Relaxed structures from a DFT study of an adatom of Sc on free-standing monolayer h-BN

They can include metastable forms and reference structures, such as a clean host or a free molecule. Learned potentials proposed many of the starting structures, and made any amorphous part.

A slab (B81N81Sc, net moment 3 μB), relaxed in HSE06:
163
Lattice="22.4557 0 0 -11.2278 19.4472 0 0 0 16" pbc="T T F"
N -1.247 7.924 6.745
N 1.248 7.924 6.745
B -2.495 8.644 6.742
B 0 8.644 6.739
B 2.496 8.644 6.744
N -4.99 10.084 6.745
N -2.495 10.084 6.732
N 0 10.084 6.729
N 2.495 10.084 6.737
B -3.742 10.804 6.737
B -1.247 10.804 6.728
B 1.248 10.804 6.731
B 3.743 10.803 6.746
N -3.742 12.244 6.736
N -1.247 12.244 6.726
N 1.247 12.244 6.731
N 3.742 12.244 6.749
B -4.989 12.964 6.748
B -2.495 12.965 6.731
B 0 12.965 6.729
B 2.495 12.964 6.742
N -2.495 14.405 6.736
N 0 14.405 6.734
N 2.494 14.405 6.748
B -3.742 15.125 6.747
B -1.247 15.125 6.737
B 1.247 15.125 6.744
N -1.247 16.566 6.745
B 2.5 -0.001 6.847
B 4.993 0 6.799
B 7.486 0 6.77
B 9.98 0 6.761
B 12.475 0 6.771
B 14.968 0 6.799
B 17.46 0 6.847
N 2.497 1.441 6.842
N 4.991 1.441 6.8
N 7.486 1.441 6.773
N 9.98 1.441 6.765
N 12.475 1.441 6.775
N 14.97 1.441 6.802
N 17.464 1.441 6.843
B -1.247 2.17 6.85
B 1.25 2.165 6.843
B 3.744 2.161 6.813
B 6.239 2.161 6.783
B 8.733 2.161 6.768
B 11.228 2.161 6.769
B 13.722 2.161 6.786
B 16.217 2.161 6.816
B 18.711 2.166 6.845
N -1.247 3.607 6.81
N 1.249 3.605 6.811
N 3.744 3.602 6.796
N 6.238 3.602 6.778
N 8.733 3.601 6.768
N 11.228 3.601 6.77
N 13.723 3.602 6.783
N 16.217 3.602 6.801
N 18.712 3.605 6.814
B -2.496 4.325 6.799
B 0.001 4.325 6.797
B 2.497 4.324 6.792
B 4.991 4.322 6.78
B 7.486 4.322 6.77
B 9.98 4.322 6.768
B 12.475 4.322 6.774
B 14.97 4.322 6.786
B 17.464 4.324 6.798
N -2.495 5.765 6.774
N 0.001 5.765 6.772
N 2.496 5.763 6.77
N 4.991 5.762 6.767
N 7.486 5.762 6.766
N 9.98 5.762 6.767
N 12.475 5.762 6.771
N 14.97 5.762 6.775
N 17.465 5.764 6.777
B -3.743 6.484 6.767
B -1.247 6.484 6.763
B 1.248 6.484 6.762
B 3.744 6.483 6.762
B 6.238 6.482 6.763
B 8.733 6.482 6.766
B 11.228 6.482 6.769
B 13.723 6.482 6.771
B 16.217 6.483 6.77
N -3.743 7.924 6.751
N 3.743 7.923 6.751
N 6.238 7.923 6.759
N 8.733 7.923 6.768
N 11.228 7.923 6.771
N 13.723 7.923 6.767
N 16.218 7.923 6.76
B -4.99 8.644 6.751
B 4.991 8.643 6.754
B 7.486 8.643 6.766
B 9.98 8.643 6.773
B 12.475 8.643 6.771
B 14.97 8.643 6.763
N 4.99 10.083 6.753
N 7.485 10.083 6.772
N 9.98 10.083 6.783
N 12.476 10.083 6.778
N 14.971 10.083 6.762
B -6.237 10.803 6.754
B 6.238 10.803 6.766
B 8.733 10.803 6.785
B 11.228 10.803 6.788
B 13.723 10.803 6.774
N -6.237 12.244 6.757
N 6.237 12.243 6.776
N 8.733 12.243 6.802
N 11.228 12.243 6.805
N 13.724 12.243 6.783
B -7.484 12.963 6.774
B 4.989 12.963 6.767
B 7.484 12.962 6.798
B 9.98 12.964 6.819
B 12.477 12.962 6.804
N -7.483 14.404 6.783
N -4.989 14.405 6.753
N 4.988 14.404 6.777
N 7.483 14.403 6.817
N 9.981 14.404 6.847
N 12.478 14.402 6.821
B -8.73 15.123 6.808
B -6.236 15.125 6.772
B 3.741 15.125 6.767
B 6.235 15.123 6.802
B 8.73 15.121 6.849
N -8.728 16.563 6.818
N -6.235 16.565 6.782
N -3.741 16.566 6.755
N 1.247 16.566 6.753
N 3.74 16.565 6.778
N 6.233 16.563 6.814
B -7.481 17.285 6.806
B -4.988 17.286 6.772
B -2.494 17.286 6.752
B 0 17.286 6.752
B 2.493 17.286 6.769
B 4.986 17.285 6.803
N -7.481 18.726 6.818
N -4.988 18.727 6.779
N -2.494 18.727 6.76
N 0 18.727 6.759
N 2.494 18.727 6.778
N 4.987 18.726 6.816
B 0.01 0.006 6.917
B 19.951 0.006 6.918
N 0.001 1.449 6.874
N 19.96 1.45 6.875
B 11.231 15.121 6.851
N 8.725 16.561 6.879
N 11.236 16.561 6.88
B -9.972 17.282 6.855
B 7.478 17.282 6.853
B 9.981 17.276 6.92
N -9.972 18.723 6.877
N 7.477 18.723 6.877
N 9.981 18.727 6.884
Sc 9.965 18.725 9.274

A slab (B81N81Sc, charge -1, net moment 2 μB), relaxed in HSE06:
163
Lattice="22.4557 0 0 -11.2278 19.4472 0 0 0 16" pbc="T T F"
B 0 0 5.683
B 2.495 0 5.686
B 4.991 -0.001 5.689
B 7.486 -0.001 5.691
B 9.98 -0.001 5.691
B 12.475 -0.001 5.69
B 14.97 -0.001 5.687
B 17.465 0 5.684
B 19.961 0.001 5.682
N 0 1.44 5.678
N 2.495 1.44 5.683
N 4.99 1.44 5.687
N 7.485 1.44 5.689
N 9.98 1.44 5.689
N 12.475 1.44 5.688
N 14.97 1.44 5.685
N 17.465 1.44 5.681
N 19.96 1.44 5.677
B -1.248 2.161 5.681
B 1.247 2.16 5.683
B 3.742 2.16 5.685
B 6.238 2.159 5.687
B 8.733 2.159 5.688
B 11.228 2.159 5.688
B 13.723 2.159 5.686
B 16.218 2.16 5.684
B 18.714 2.16 5.681
N -1.248 3.601 5.672
N 1.248 3.601 5.677
N 3.743 3.601 5.682
N 6.238 3.601 5.684
N 8.733 3.601 5.685
N 11.228 3.601 5.685
N 13.723 3.601 5.684
N 16.218 3.601 5.681
N 18.713 3.601 5.677
B -2.495 4.321 5.68
B -0.001 4.321 5.681
B 2.494 4.32 5.682
B 4.99 4.32 5.684
B 7.485 4.32 5.684
B 9.98 4.32 5.684
B 12.475 4.32 5.684
B 14.971 4.32 5.683
B 17.467 4.32 5.682
N -2.495 5.762 5.677
N 0 5.762 5.676
N 2.495 5.762 5.679
N 4.99 5.761 5.681
N 7.485 5.761 5.682
N 9.98 5.761 5.682
N 12.475 5.761 5.682
N 14.97 5.761 5.681
N 17.465 5.762 5.68
B -3.742 6.481 5.682
B -1.248 6.481 5.682
B 1.247 6.481 5.681
B 3.742 6.481 5.682
B 6.237 6.481 5.682
B 8.733 6.481 5.682
B 11.228 6.481 5.682
B 13.723 6.481 5.682
B 16.219 6.481 5.682
N -3.743 7.922 5.682
N -1.248 7.923 5.682
N 1.248 7.922 5.681
N 3.743 7.922 5.681
N 6.238 7.922 5.68
N 8.733 7.922 5.68
N 11.228 7.922 5.68
N 13.723 7.922 5.681
N 16.218 7.922 5.682
B -4.989 8.643 5.684
B -2.495 8.643 5.685
B 0 8.642 5.684
B 2.494 8.642 5.683
B 4.989 8.642 5.682
B 7.485 8.642 5.681
B 9.98 8.642 5.68
B 12.476 8.642 5.681
B 14.971 8.642 5.682
N -4.99 10.083 5.685
N -2.495 10.083 5.686
N 0 10.083 5.686
N 2.495 10.083 5.683
N 4.99 10.083 5.681
N 7.485 10.083 5.68
N 9.98 10.083 5.679
N 12.475 10.083 5.68
N 14.97 10.083 5.682
B -6.237 10.804 5.685
B -3.742 10.804 5.687
B -1.248 10.804 5.688
B 1.247 10.804 5.686
B 3.742 10.804 5.684
B 6.237 10.804 5.681
B 8.733 10.803 5.68
B 11.228 10.804 5.68
B 13.724 10.804 5.682
N -6.238 12.244 5.686
N -3.743 12.244 5.689
N -1.248 12.244 5.69
N 1.247 12.244 5.688
N 3.743 12.244 5.684
N 6.238 12.244 5.681
N 8.733 12.244 5.679
N 11.228 12.244 5.68
N 13.723 12.244 5.682
B -7.484 12.965 5.685
B -4.989 12.965 5.688
B -2.495 12.965 5.69
B 0 12.965 5.69
B 2.494 12.965 5.687
B 4.989 12.965 5.684
B 7.485 12.965 5.681
B 9.98 12.965 5.681
B 12.476 12.965 5.682
N -7.485 14.405 5.686
N -4.99 14.405 5.69
N -2.495 14.405 5.693
N 0 14.405 5.692
N 2.495 14.405 5.689
N 4.99 14.405 5.684
N 7.485 14.405 5.681
N 9.98 14.405 5.68
N 12.475 14.405 5.682
B -8.732 15.126 5.685
B -6.237 15.125 5.688
B -3.742 15.125 5.692
B -1.248 15.125 5.693
B 1.247 15.125 5.691
B 3.742 15.125 5.687
B 6.237 15.126 5.683
B 8.733 15.126 5.682
B 11.228 15.126 5.682
N -8.733 16.565 5.685
N -6.238 16.565 5.689
N -3.743 16.565 5.693
N -1.248 16.566 5.695
N 1.247 16.565 5.692
N 3.742 16.565 5.687
N 6.238 16.565 5.683
N 8.733 16.565 5.681
N 11.228 16.565 5.681
B -9.98 17.287 5.684
B -7.484 17.286 5.688
B -4.989 17.286 5.691
B -2.495 17.286 5.693
B -0.001 17.286 5.692
B 2.494 17.286 5.689
B 4.989 17.286 5.686
B 7.485 17.287 5.683
B 9.98 17.287 5.682
N -9.98 18.726 5.683
N -7.485 18.726 5.687
N -4.99 18.726 5.691
N -2.495 18.726 5.693
N 0 18.726 5.692
N 2.495 18.726 5.689
N 4.99 18.726 5.685
N 7.485 18.726 5.681
N 9.98 18.726 5.679
Sc -1.087 3.544 10.328

A slab (B81N81Sc, charge +2, net moment 1 μB), relaxed in rev-vdW-DF2:
163
Lattice="22.5838 0 0 -11.2919 19.5581 0 0 0 16" pbc="T T F"
N -3.764 7.966 6.95
N 13.8 7.967 6.944
N 16.309 7.967 6.941
B -5.02 8.693 6.94
B 15.054 8.691 6.939
N -5.019 10.141 6.938
N 15.055 10.14 6.94
B -6.273 10.864 6.939
B -3.764 10.866 6.944
N -6.275 12.315 6.947
N -3.765 12.315 6.95
B 5.029 0.005 7.048
B 7.531 0.004 7.009
B 10.034 0.004 7.001
B 12.536 0.006 7.024
N 7.529 1.45 7.01
N 10.036 1.45 6.996
N 12.544 1.451 7.012
B 6.28 2.177 7.024
B 8.783 2.176 6.996
B 11.286 2.177 6.994
B 13.788 2.181 7.015
B 16.292 2.186 7.043
B 18.805 2.196 7.037
N -1.252 3.621 7.05
N 6.275 3.623 7.016
N 8.783 3.622 6.989
N 11.29 3.623 6.981
N 13.798 3.623 6.99
N 16.308 3.623 7.003
N 18.818 3.622 7.008
B 5.025 4.349 7.025
B 7.53 4.347 6.996
B 10.035 4.347 6.978
B 12.54 4.349 6.974
B -2.509 4.357 7.006
B 0.01 4.356 7.048
B 15.046 4.353 6.982
B 17.556 4.357 6.99
N -2.509 5.792 6.982
N 0.002 5.794 7.015
N 2.512 5.794 7.024
N 5.02 5.795 7.01
N 7.529 5.794 6.989
N 10.037 5.794 6.97
N 12.545 5.795 6.96
N 15.054 5.795 6.96
N 17.563 5.794 6.966
B -3.766 6.524 6.963
B -1.252 6.524 6.987
B 1.26 6.523 7.01
B 3.769 6.52 7.01
B 6.276 6.517 6.996
B 8.783 6.516 6.977
B 11.289 6.518 6.96
B 13.796 6.52 6.952
B 16.305 6.523 6.953
N -1.254 7.966 6.971
N 1.256 7.967 6.993
N 3.765 7.967 7.002
N 6.274 7.966 6.996
N 8.783 7.966 6.98
N 11.291 7.966 6.959
B -2.509 8.694 6.955
B 0.002 8.693 6.978
B 2.512 8.691 6.996
B 5.02 8.687 7.001
B 7.529 8.685 6.993
B 10.037 8.685 6.973
B 12.545 8.688 6.951
N -2.509 10.14 6.951
N 0.001 10.14 6.974
N 2.511 10.14 6.997
N 5.02 10.139 7.012
N 7.529 10.138 7.011
N 10.037 10.138 6.988
N 12.546 10.139 6.957
B -1.254 10.865 6.963
B 1.255 10.864 6.988
B 3.764 10.859 7.011
B 6.273 10.853 7.023
B 8.783 10.85 7.013
B 11.293 10.853 6.979
B 13.802 10.859 6.951
N -1.254 12.315 6.968
N 1.257 12.315 6.996
N 3.766 12.313 7.029
N 8.783 12.31 7.048
N 11.291 12.311 6.999
N 13.8 12.313 6.963
B -7.525 13.034 6.959
B -5.017 13.038 6.953
B -2.509 13.039 6.962
B -0.001 13.038 6.985
B 2.507 13.034 7.018
B 10.04 13.016 7.04
B 12.551 13.025 6.986
N -7.53 14.489 6.978
N -5.02 14.489 6.968
N -2.509 14.489 6.973
N 0.001 14.489 6.996
N 2.512 14.489 7.033
N 12.546 14.485 7.004
B -8.774 15.207 7.002
B -6.268 15.212 6.984
B -3.762 15.213 6.976
B -1.256 15.213 6.987
B 1.25 15.212 7.018
B 11.304 15.187 7.033
N -8.782 16.663 7.045
N -6.273 16.663 7.012
N -3.764 16.662 6.991
N -1.255 16.662 6.997
N 1.254 16.663 7.029
N 11.298 16.658 7.05
B -7.514 17.389 7.045
B -5.013 17.388 7.007
B -2.509 17.388 6.995
B -0.006 17.388 7.011
N -5.018 18.836 7.021
N -2.51 18.835 7.001
N -0.001 18.836 7.012
B 2.53 0.01 7.121
B 15.035 0.01 7.073
B 17.529 0.022 7.136
B 20.069 0.047 7.087
N 2.513 1.451 7.121
N 5.021 1.451 7.053
N 15.052 1.451 7.051
N 17.563 1.45 7.084
N 20.076 1.456 7.054
B -1.239 2.195 7.089
B 1.274 2.186 7.123
B 3.777 2.181 7.075
N 1.258 3.622 7.077
N 3.767 3.623 7.053
B 2.519 4.352 7.05
N 6.275 12.311 7.052
B 5.015 13.025 7.053
B 7.527 13.015 7.071
N 5.02 14.485 7.078
N 7.53 14.484 7.121
N 10.037 14.485 7.08
B 3.755 15.206 7.06
B 6.262 15.188 7.101
B 8.784 15.169 7.134
N 3.763 16.663 7.078
N 6.268 16.657 7.111
B -10.01 17.387 7.085
B 2.495 17.389 7.053
B 4.992 17.387 7.101
B 7.495 17.366 7.063
B 10.075 17.357 7.081
N -7.526 18.836 7.074
N 2.507 18.836 7.053
N 5.016 18.837 7.122
B 0.038 0.022 7.227
N 0.002 1.448 7.174
N 8.784 16.669 7.197
N -10.036 18.835 7.171
N 7.535 18.83 7.196
N 10.024 18.825 7.312
Sc 8.758 18.093 9.062

A slab (B81N81Sc, charge +1, net moment 2 μB), relaxed in rev-vdW-DF2:
163
Lattice="22.5838 0 0 -11.2919 19.5581 0 0 0 16" pbc="T T F"
B 7.534 0.003 6.948
B 10.039 0.002 6.935
B 12.545 0.002 6.936
B 15.051 0.003 6.949
N 10.038 1.45 6.941
N 12.547 1.449 6.939
B 8.786 2.175 6.949
B 11.292 2.175 6.94
B 13.799 2.175 6.943
N -1.256 3.623 6.949
N 11.292 3.622 6.942
N 13.801 3.622 6.941
N 16.31 3.622 6.946
B 10.039 4.347 6.945
B 12.546 4.347 6.939
B 15.053 4.348 6.939
B 17.561 4.349 6.941
B -2.514 4.352 6.942
B 0 4.352 6.944
N -2.51 5.795 6.928
N 0 5.794 6.93
N 2.511 5.795 6.946
N 10.038 5.795 6.945
N 12.547 5.795 6.938
N 15.055 5.795 6.932
N 17.564 5.795 6.929
B -3.766 6.521 6.922
B -1.255 6.522 6.921
B 1.256 6.522 6.931
B 3.767 6.521 6.944
B 6.276 6.52 6.949
B 8.784 6.519 6.948
B 11.292 6.518 6.942
B 13.8 6.518 6.933
B 16.309 6.52 6.926
N -3.765 7.968 6.911
N -1.255 7.968 6.911
N 1.255 7.967 6.92
N 3.765 7.968 6.934
N 6.274 7.968 6.945
N 8.783 7.967 6.949
N 11.292 7.967 6.946
N 13.801 7.967 6.933
N 16.31 7.968 6.919
B -5.02 8.692 6.911
B -2.51 8.693 6.906
B 0 8.693 6.91
B 2.51 8.693 6.923
B 5.02 8.692 6.937
B 7.529 8.69 6.948
B 12.547 8.688 6.942
B 15.055 8.69 6.924
N -5.019 10.141 6.906
N -2.51 10.141 6.899
N 0 10.141 6.904
N 2.51 10.141 6.918
N 5.02 10.141 6.935
N 12.547 10.14 6.95
N 15.055 10.14 6.924
B -6.273 10.862 6.913
B -3.764 10.865 6.9
B -1.255 10.866 6.899
B 1.255 10.866 6.908
B 3.764 10.865 6.925
B 6.273 10.862 6.946
B 13.802 10.859 6.939
N -6.274 12.314 6.913
N -3.765 12.315 6.897
N -1.255 12.315 6.897
N 1.255 12.315 6.907
N 3.765 12.314 6.925
N 6.274 12.313 6.95
N 13.801 12.313 6.945
B -7.526 13.031 6.927
B -5.017 13.037 6.903
B -2.509 13.039 6.897
B 0 13.039 6.902
B 2.509 13.038 6.916
B 5.017 13.036 6.937
N -7.529 14.486 6.923
N -5.02 14.489 6.904
N -2.51 14.488 6.901
N 0 14.488 6.907
N 2.51 14.488 6.92
N 5.019 14.488 6.939
B -8.777 15.198 6.938
B -6.269 15.209 6.912
B -3.761 15.212 6.906
B -1.254 15.213 6.907
B 1.254 15.212 6.916
B 3.761 15.212 6.931
N -8.779 16.659 6.914
N -6.273 16.662 6.927
N -3.764 16.662 6.92
N -1.255 16.662 6.916
N 1.255 16.661 6.923
N 3.764 16.661 6.939
B -10.012 17.37 6.941
B -7.513 17.387 6.942
B -5.011 17.387 6.933
B -2.506 17.387 6.923
B 0 17.386 6.922
B 2.507 17.386 6.933
N -2.509 18.835 6.934
N 0 18.835 6.93
N 2.509 18.835 6.939
B -0.005 0.029 6.994
B 2.531 0.011 7.049
B 5.03 0.005 6.98
B 17.556 0.004 6.977
B 20.055 0.011 7.022
N 2.51 1.447 7.024
N 5.021 1.45 6.991
N 7.529 1.45 6.958
N 15.055 1.45 6.951
N 17.565 1.449 6.974
N 20.075 1.448 6.994
N 0.001 1.457 6.962
B -1.26 2.186 6.963
B 1.262 2.185 6.981
B 3.773 2.179 6.997
B 6.28 2.177 6.971
B 16.305 2.177 6.956
B 18.811 2.179 6.972
N 1.257 3.623 6.963
N 3.766 3.621 6.976
N 6.275 3.622 6.966
N 8.784 3.622 6.951
N 18.819 3.622 6.952
B 5.024 4.349 6.964
B 7.532 4.348 6.955
B 2.515 4.352 6.962
N 5.02 5.795 6.952
N 7.529 5.795 6.951
B 10.038 8.689 6.952
N 7.529 10.14 6.953
N 10.038 10.14 6.962
B 8.783 10.86 6.963
B 11.292 10.858 6.966
N 8.784 12.313 6.976
N 11.292 12.313 6.986
B 7.526 13.032 6.966
B 10.037 13.028 6.995
B 12.548 13.027 6.974
N 7.528 14.485 6.969
N 10.039 14.488 7.023
N 12.546 14.487 6.992
B 6.269 15.209 6.952
B 8.775 15.2 6.986
B 11.293 15.188 7.045
N 6.272 16.661 6.958
N 8.775 16.655 6.969
B 5.012 17.386 6.952
B 7.514 17.384 6.971
B 10.01 17.374 7
N -7.528 18.835 6.997
N -5.018 18.835 6.953
N 5.018 18.835 6.96
N 7.529 18.834 6.999
N 11.297 16.671 7.094
N -10.044 18.824 7.099
N 10.046 18.829 7.058
Sc 11.318 18.096 9.103

A slab (B81N81Sc, net moment 1 μB), relaxed in r2SCAN+rVV10:
163
Lattice="22.4948 0 0 -11.2474 19.4811 0 0 0 16" pbc="T T F"
B 2.5 -0.002 6.703
B 4.999 0 6.692
B 7.498 0 6.686
B 9.998 0 6.684
B 12.497 0 6.685
B 14.996 -0.001 6.694
N 0.003 1.44 6.744
N 2.501 1.442 6.706
N 4.999 1.443 6.696
N 7.499 1.443 6.688
N 9.998 1.443 6.684
N 12.497 1.443 6.684
N 14.996 1.443 6.692
N 17.494 1.442 6.712
B 1.255 2.161 6.734
B 3.751 2.164 6.706
B 6.249 2.164 6.695
B 8.748 2.164 6.688
B 11.247 2.164 6.684
B 13.746 2.164 6.688
B 16.244 2.164 6.701
B 18.741 2.16 6.735
N 1.254 3.606 6.749
N 3.751 3.608 6.715
N 6.249 3.608 6.701
N 8.748 3.607 6.691
N 11.247 3.607 6.685
N 13.746 3.607 6.687
N 16.245 3.608 6.698
N 18.744 3.607 6.732
B 2.504 4.33 6.736
B 5.001 4.329 6.712
B 7.499 4.329 6.698
B 9.998 4.329 6.689
B 12.497 4.329 6.687
B 14.995 4.329 6.692
B 17.491 4.33 6.712
N -2.5 5.774 6.738
N 2.501 5.773 6.744
N 5 5.772 6.719
N 7.499 5.772 6.703
N 9.998 5.772 6.692
N 12.497 5.772 6.688
N 14.996 5.772 6.692
N 17.496 5.772 6.708
B -3.753 6.497 6.717
B -1.248 6.499 6.746
B 1.254 6.498 6.749
B 3.751 6.494 6.731
B 6.249 6.494 6.712
B 8.748 6.494 6.699
B 11.247 6.494 6.691
B 13.746 6.494 6.69
B 16.244 6.495 6.699
N -3.75 7.937 6.707
N -1.25 7.938 6.727
N 1.251 7.939 6.733
N 3.75 7.937 6.727
N 6.249 7.937 6.714
N 8.748 7.937 6.701
N 11.247 7.937 6.692
N 13.747 7.937 6.69
N 16.246 7.937 6.695
B -5 8.659 6.7
B -2.5 8.66 6.714
B 0.001 8.66 6.727
B 2.501 8.66 6.727
B 5 8.659 6.719
B 7.499 8.658 6.707
B 9.998 8.658 6.697
B 12.497 8.658 6.691
B 14.996 8.659 6.692
N -4.999 10.101 6.696
N -2.5 10.102 6.706
N 0 10.102 6.717
N 2.5 10.102 6.719
N 4.999 10.101 6.715
N 7.499 10.101 6.707
N 9.998 10.101 6.698
N 12.497 10.101 6.692
N 14.996 10.101 6.691
B -6.249 10.823 6.692
B -3.75 10.823 6.699
B -1.25 10.823 6.709
B 1.25 10.824 6.715
B 3.75 10.823 6.715
B 6.249 10.823 6.71
B 8.748 10.822 6.703
B 11.247 10.822 6.696
B 13.747 10.823 6.691
N -6.249 12.266 6.69
N -3.749 12.266 6.694
N -1.25 12.266 6.701
N 1.25 12.266 6.706
N 3.749 12.266 6.708
N 6.249 12.266 6.707
N 8.748 12.265 6.703
N 11.247 12.265 6.697
N 13.747 12.265 6.691
B -7.498 12.987 6.691
B -4.999 12.987 6.691
B -2.499 12.987 6.695
B 0 12.988 6.701
B 2.5 12.987 6.705
B 4.999 12.987 6.706
B 7.498 12.987 6.705
B 9.998 12.987 6.701
B 12.497 12.987 6.695
N -7.498 14.43 6.69
N -4.999 14.43 6.688
N -2.499 14.43 6.69
N 0 14.43 6.694
N 2.499 14.43 6.699
N 4.999 14.43 6.703
N 7.498 14.43 6.705
N 9.998 14.43 6.704
N 12.497 14.43 6.697
B -8.748 15.151 6.694
B -6.249 15.151 6.689
B -3.749 15.152 6.688
B -1.25 15.152 6.69
B 1.25 15.152 6.694
B 3.749 15.151 6.699
B 6.248 15.151 6.704
B 8.748 15.151 6.707
B 11.247 15.151 6.703
N -8.748 16.594 6.695
N -6.248 16.594 6.688
N -3.749 16.595 6.685
N -1.25 16.595 6.686
N 1.25 16.595 6.69
N 3.749 16.594 6.696
N 6.248 16.594 6.705
N 8.748 16.594 6.713
N 11.247 16.594 6.708
B -9.997 17.314 6.704
B -7.498 17.316 6.692
B -4.999 17.316 6.686
B -2.499 17.316 6.685
B 0 17.316 6.686
B 2.499 17.316 6.692
B 4.998 17.315 6.701
B 7.498 17.314 6.712
B 9.998 17.314 6.718
N -9.997 18.758 6.707
N -7.498 18.759 6.693
N -4.999 18.759 6.687
N -2.499 18.759 6.683
N 0 18.759 6.684
N 2.499 18.759 6.689
N 4.998 18.759 6.7
N 7.497 18.757 6.716
N 9.997 18.758 6.731
B -11.246 19.476 6.727
B 6.247 19.479 6.711
B 8.746 19.475 6.735
N 19.99 1.439 6.755
B 21.243 2.147 6.815
B 0.014 4.339 6.819
B 19.981 4.337 6.779
N 0.001 5.778 6.766
N -1.251 3.608 6.872
Sc -1.103 3.494 9.317

A slab (B81N81Sc, net moment 3 μB), relaxed in rev-vdW-DF2:
163
Lattice="22.5838 0 0 -11.2919 19.5581 0 0 0 16" pbc="T T F"
N -7.523 14.483 6.949
B -8.775 15.206 6.95
N -8.766 16.651 6.937
N -6.266 16.659 6.949
B -7.519 17.381 6.95
B 0 0.024 7.022
B 2.518 0.005 7.004
B 5.021 0.001 6.989
B 7.529 0.001 7.023
N 5.019 1.45 7.006
N 7.528 1.449 7.039
N -0.001 1.469 7.001
N 2.51 1.452 7.001
B -1.256 2.183 7.045
B 1.255 2.183 7.004
B 3.765 2.175 7.006
B 6.274 2.174 7.027
N 1.256 3.629 7.017
N 3.765 3.624 7.015
N 6.274 3.623 7.037
B 5.019 4.347 7.029
B -0.001 4.352 7.04
B 2.511 4.351 7.021
N 2.51 5.798 7.032
N 5.019 5.796 7.036
B 1.255 6.522 7.043
B 3.765 6.521 7.036
B 6.274 6.52 7.046
N 1.254 7.97 7.048
N 3.764 7.969 7.04
N 6.273 7.968 7.044
B 2.509 8.693 7.045
B 5.018 8.693 7.041
B 7.528 8.692 7.046
N -5.018 10.141 7.046
N 2.509 10.142 7.047
N 5.018 10.141 7.04
N 7.527 10.141 7.036
N 10.037 10.141 7.037
N 12.546 10.141 7.039
N 15.056 10.14 7.041
B -6.273 10.864 7.026
B -3.764 10.865 7.037
B -1.255 10.866 7.046
B 1.254 10.866 7.05
B 3.763 10.865 7.045
B 6.272 10.864 7.036
B 8.782 10.864 7.029
B 11.292 10.865 7.027
B 13.801 10.864 7.023
N -6.271 12.312 6.993
N -3.763 12.313 7.013
N -1.255 12.314 7.037
N 3.762 12.314 7.049
N 6.271 12.312 7.032
N 8.781 12.313 7.015
N 11.292 12.313 7.006
N 13.802 12.313 6.99
B -7.525 13.035 6.975
B -5.017 13.037 6.991
B -2.509 13.038 7.021
B 0 13.039 7.046
B 5.016 13.037 7.044
B 7.525 13.035 7.021
B 10.036 13.037 7.006
B 12.547 13.036 6.989
N -5.015 14.486 6.971
N -2.508 14.487 7.013
N 7.522 14.483 7.017
N 10.035 14.486 7.001
N 12.548 14.486 6.976
B -6.269 15.209 6.953
B -3.762 15.211 6.991
B -1.254 15.212 7.037
B 6.268 15.21 7.04
B 8.774 15.206 7.004
B 11.292 15.202 7.004
N -3.761 16.66 6.993
N -1.254 16.661 7.046
N 8.764 16.651 7.001
N 11.292 16.662 7.006
B -10.017 17.373 6.986
B -5.014 17.385 6.975
B -2.508 17.385 7.026
B 7.518 17.381 7.045
B 10.016 17.373 7.022
N -10.038 18.833 7.006
N -7.526 18.833 6.976
N -5.017 18.834 6.99
N -2.509 18.834 7.041
N 10.038 18.833 7.046
B 10.037 0.001 7.077
B 12.546 0 7.121
B 15.054 0 7.132
B 17.563 0 7.112
B 20.066 0.005 7.082
N 10.037 1.449 7.092
N 12.546 1.449 7.137
N 17.564 1.449 7.132
N 20.074 1.451 7.082
B 8.783 2.174 7.071
B 11.291 2.174 7.121
B 16.309 2.174 7.148
B 18.818 2.175 7.112
N -1.257 3.629 7.057
N 8.782 3.622 7.079
N 11.291 3.622 7.125
N 18.819 3.624 7.115
B 7.528 4.347 7.059
B 10.037 4.347 7.101
B 12.546 4.347 7.138
B 17.564 4.348 7.132
B -2.511 4.351 7.089
N -2.511 5.798 7.09
N 0 5.799 7.051
N 7.528 5.795 7.059
N 10.037 5.795 7.094
N 12.546 5.795 7.125
N 15.055 5.796 7.137
N 17.564 5.796 7.123
B -3.765 6.521 7.101
B -1.256 6.522 7.069
B 8.783 6.519 7.071
B 11.291 6.52 7.101
B 13.801 6.52 7.121
B 16.31 6.52 7.121
N -3.765 7.969 7.085
N -1.255 7.97 7.066
N 8.782 7.968 7.059
N 11.292 7.968 7.079
N 13.801 7.968 7.092
N 16.31 7.968 7.095
B -5.019 8.693 7.076
B -2.51 8.694 7.068
B 0 8.694 7.055
B 10.037 8.692 7.059
B 12.546 8.692 7.071
B 15.055 8.692 7.077
N -2.509 10.142 7.051
N 0 10.142 7.051
N 1.254 12.314 7.051
B 2.508 13.038 7.055
N 0 14.487 7.051
N 2.507 14.487 7.066
N 5.015 14.486 7.051
B 1.253 15.212 7.068
B 3.761 15.211 7.07
N 1.253 16.661 7.085
N 3.761 16.66 7.09
N 6.266 16.659 7.057
B -0.001 17.385 7.076
B 2.507 17.385 7.101
B 5.014 17.385 7.089
N -0.001 18.834 7.095
N 2.508 18.834 7.123
N 5.016 18.834 7.115
N 7.525 18.833 7.082
N 15.055 1.449 7.151
B 13.8 2.174 7.151
N 13.8 3.622 7.154
N 16.31 3.623 7.151
B 15.055 4.347 7.15
Sc 11.321 18.093 9.063
